Relaxed structures from a DFT study of these cases:
- an O vacancy with added F near the interface of amorphous HfO2 on amorphous In3GaZn2O8
- an O vacancy near the interface of amorphous HfO2 on amorphous In3GaZn2O8

They can include metastable forms and reference structures, such as a clean host or a free molecule. Learned potentials proposed many of the starting structures, and made any amorphous part.

A periodic cell (FGa10Hf40In30O159Zn20, charge +1), relaxed in HSE06:
260
Lattice="11 0 0 0 11 0 0 0 26.6804" pbc="T T T"
O 4.333 5.794 0.325
In 1.718 9.256 0.272
O 5.061 0.032 0.528
O 3.479 8.298 0.716
Ga 0.827 4.088 0.759
O 10.502 5.402 0.909
In 9.64 1.831 0.963
Zn 5.071 1.892 1.111
O 0.412 7.79 1.117
O 7.031 5.317 1.427
Zn 6.902 7.403 1.426
O 7.428 9.683 1.475
O 8.856 7.365 1.562
In 9.608 9.405 1.796
In 1.899 0.951 1.938
O 0.6 2.598 1.913
O 0.693 10.222 1.899
O 1.938 5.076 1.969
In 4.85 9.527 1.962
In 3.66 6.535 2.11
Zn 7.213 0.416 2.321
In 8.898 5.277 2.348
O 3.561 2.158 2.435
Zn 5.942 4.137 2.444
Ga 0.733 6.47 2.406
O 9.232 0.418 2.484
O 6.447 2.289 2.516
O 9.174 3.216 2.769
O 5.377 7.635 2.759
O 3.107 10.416 2.918
Zn 3.023 3.827 3.266
O 2.117 7.371 3.267
O 4.606 5.043 3.439
O 5.758 10.709 3.556
O 10.49 5.98 3.653
In 1.522 9.262 3.693
Zn 4.201 0.852 3.847
O 10.246 9.1 3.885
Zn 7.772 2.445 3.97
In 0.002 3.349 4.002
O 7.894 5.623 4.241
O 0.651 1.276 4.308
In 9.928 0.118 4.52
In 5.756 6.576 4.661
In 9.22 7.389 4.666
O 1.847 3.985 4.753
O 7.993 0.672 4.939
O 7.263 8.092 4.872
In 6.612 9.93 5.321
O 3.448 1.299 5.511
O 9.796 3.658 5.641
O 7.062 3.088 5.683
O 3.814 6.889 5.672
O 1.831 9.295 5.743
Ga 8.089 4.646 5.851
In 2.59 5.244 6.216
In 1.51 1.088 6.25
O 6.312 5.504 6.348
O 4.723 9.688 6.328
Ga 3.332 8.45 6.507
O 10.63 10.998 6.525
O 9.893 7.881 6.554
Ga 4.237 0.383 6.91
In 7.614 1.413 6.941
Zn 5.5 3.582 6.859
Zn 0.297 9.139 6.965
O 7.424 10.348 7.203
O 5.553 1.552 7.386
O 3.827 4.237 7.485
O 8.806 5.267 7.464
O 1.012 5.466 7.491
In 10.563 3.93 7.665
O 2.722 0.26 7.923
O 0.832 2.207 7.923
Ga 9.156 6.996 7.942
O 9.064 2.274 8.078
Zn 6.365 6.022 8.166
O 2.805 8.077 8.239
In 10.293 0.547 8.558
O 7.543 7.511 8.741
O 6.327 4.056 8.811
O 0.459 9.73 8.858
Zn 1.476 6.681 8.971
In 7.026 9.609 9.067
Zn 2.13 1.882 9.346
O 10.411 6.974 9.298
Zn 5.416 1.298 9.383
In 4.298 4.436 9.524
In 2.594 9.741 9.52
O 5.011 10.364 9.566
O 7.273 1.238 9.742
O 9.023 10 9.734
In 8.007 3.323 9.759
O 10.02 4.189 9.801
O 5.264 6.387 9.831
O 3.98 2.423 9.884
Ga 10.494 8.757 10.244
O 2.663 5.621 10.251
O 10.419 1.154 10.52
O 1.336 8.017 10.698
O 2.315 0.396 10.752
Ga 9.792 5.849 10.784
In 7.004 7 10.972
In 3.784 7.14 11.144
O 6.632 9.018 11.136
In 8.519 0.535 11.227
O 1.642 2.917 11.185
O 7.998 5.21 11.195
O 9.152 7.606 11.321
Ga 5.162 10.087 11.494
In 10.604 2.982 11.585
O 3.583 9.107 11.566
Zn 0.74 0.337 11.831
O 8.512 2.645 11.793
In 3.552 1.877 11.902
O 4.037 4.012 12.12
In 2.031 4.741 12.096
O 10.786 9.641 12.076
O 5.431 0.828 12.244
O 10.873 5.182 12.174
O 5.428 6.684 12.558
In 1.33 8.287 12.767
Zn 8.027 4.145 12.931
O 8.028 10.621 12.991
In 9.138 8.732 13.073
O 10.863 1.474 13.171
O 2.607 6.557 13.156
Ga 4.969 5.036 13.273
O 2.694 1.001 13.595
O 5.256 9.796 13.708
O 6.358 3.988 13.837
O 10.716 7.444 13.85
O 1.263 3.903 13.959
Zn 5.88 7.965 14
Hf 6.436 0.321 14.114
O 7.748 7.741 14.135
Zn 3.401 10.329 14.326
O 9.196 4.551 14.425
Hf 10.98 5.533 14.365
O 2.247 8.753 14.62
Zn 9.84 0.729 14.745
Hf 1.241 2.003 14.682
F 5.12 1.902 15.018
O 4.334 5.31 15.013
Hf 3.121 7.003 15.339
O 8.107 0.431 15.359
O 0.531 10.944 15.398
Zn 8.353 6.773 15.617
O 10.497 2.437 15.681
O 4.886 7.984 15.69
Hf 5.861 4.021 15.826
O 1.493 5.892 15.818
O 10.019 5.939 16.242
O 5.89 10.883 16.189
O 2.49 2.336 16.265
O 7.457 2.803 16.328
O 3.141 10.686 16.282
Hf 9.272 3.836 16.437
O 6.925 5.547 16.393
Hf 1.377 9.739 16.707
Hf 4.305 1.158 16.977
O 7.64 7.977 17.079
O 2.455 7.838 17.239
Hf 5.805 8.983 17.194
Hf 7.771 0.92 17.294
O 4.723 3.291 17.285
O 10.783 8.304 17.379
O 0.121 4.13 17.605
Hf 0.646 6.433 17.634
O 9.467 10.723 17.667
Hf 1.974 3.323 17.911
O 9.229 2.126 18.214
O 8.611 4.693 18.182
O 5.964 1.289 18.381
Hf 7.095 6.083 18.376
Hf 9.044 8.85 18.357
O 5.322 7.485 18.452
O 4.484 10 18.495
O 7.217 10.057 18.516
O 1.29 10.708 18.48
O 3.359 1.917 18.712
O 2.181 5.182 18.706
O 0.889 2.164 19.14
Hf 10.477 0.607 19.235
O 5.919 4.859 19.243
Hf 10.021 3.721 19.44
Hf 3.634 8.208 19.439
Hf 5.252 3.034 19.467
O 10.689 5.916 19.493
O 8.357 7.239 19.518
O 1.525 7.764 19.76
O 10.023 9.539 19.998
Hf 5.904 10.746 20.046
Hf 2.487 0.722 20.138
O 6.827 2.523 20.533
Hf 1.533 5.816 20.63
O 3.637 6.595 20.648
O 9.813 1.987 20.691
O 8.67 4.561 20.696
O 4.516 1.071 20.75
O 2.711 9.764 20.762
O 5.051 9.072 20.894
O 0.624 0.232 21.013
O 0.449 4.041 21.039
O 4.297 3.728 21.153
Hf 9.312 6.374 21.155
Hf 0.705 9.112 21.206
O 7.327 10.666 21.391
O 2.288 1.975 21.742
O 0.118 7.019 21.876
Hf 7.507 3.543 22.037
Hf 0.291 2.19 22.097
O 8.06 7.632 22.114
Hf 4.388 5.528 22.242
O 6.406 5.249 22.392
O 2.257 5.669 22.524
Hf 3.901 9.176 22.625
Hf 4.159 2.188 22.67
Hf 8.217 9.549 22.677
O 1.968 8.597 22.831
O 10.232 9.425 22.8
O 4.203 0.073 23.131
O 8.851 5.356 23.062
O 6.205 2.396 23.263
O 8.927 2.633 23.279
O 4.799 7.407 23.267
O 4.04 4.082 23.641
O 0.592 0.712 23.723
O 0.438 3.287 23.826
Hf 7.269 6.61 23.812
Hf 1.356 6.894 23.829
O 8.629 10.932 24.248
O 7.285 8.669 24.269
O 3.22 1.862 24.576
Hf 9.726 4.242 24.568
Hf 7.55 1.716 24.676
Hf 10.522 10.273 24.699
O 3.762 9.232 24.85
O 6.146 0.219 24.938
O 10.941 5.939 24.903
O 5.764 5.833 25.006
O 2.819 6.331 25.035
O 0.599 8.531 25.243
Hf 4.136 0.149 25.277
Hf 1.174 1.926 25.264
O 8.03 3.532 25.467
O 8.434 6.256 25.468
Hf 3.845 4.356 25.613
Hf 4.496 7.417 25.601
Hf 7.298 9.918 26.086
O 10.86 0.589 26.199
O 10.589 3.134 26.209
O 9.303 9.171 26.217
O 2.156 3.538 26.283
Zn 6.753 4.697 26.307
O 5.262 3.209 26.415
Hf 10.033 7.133 26.367
O 2.386 0.312 26.509
O 7.963 0.984 26.622
O 6.053 8.32 26.559
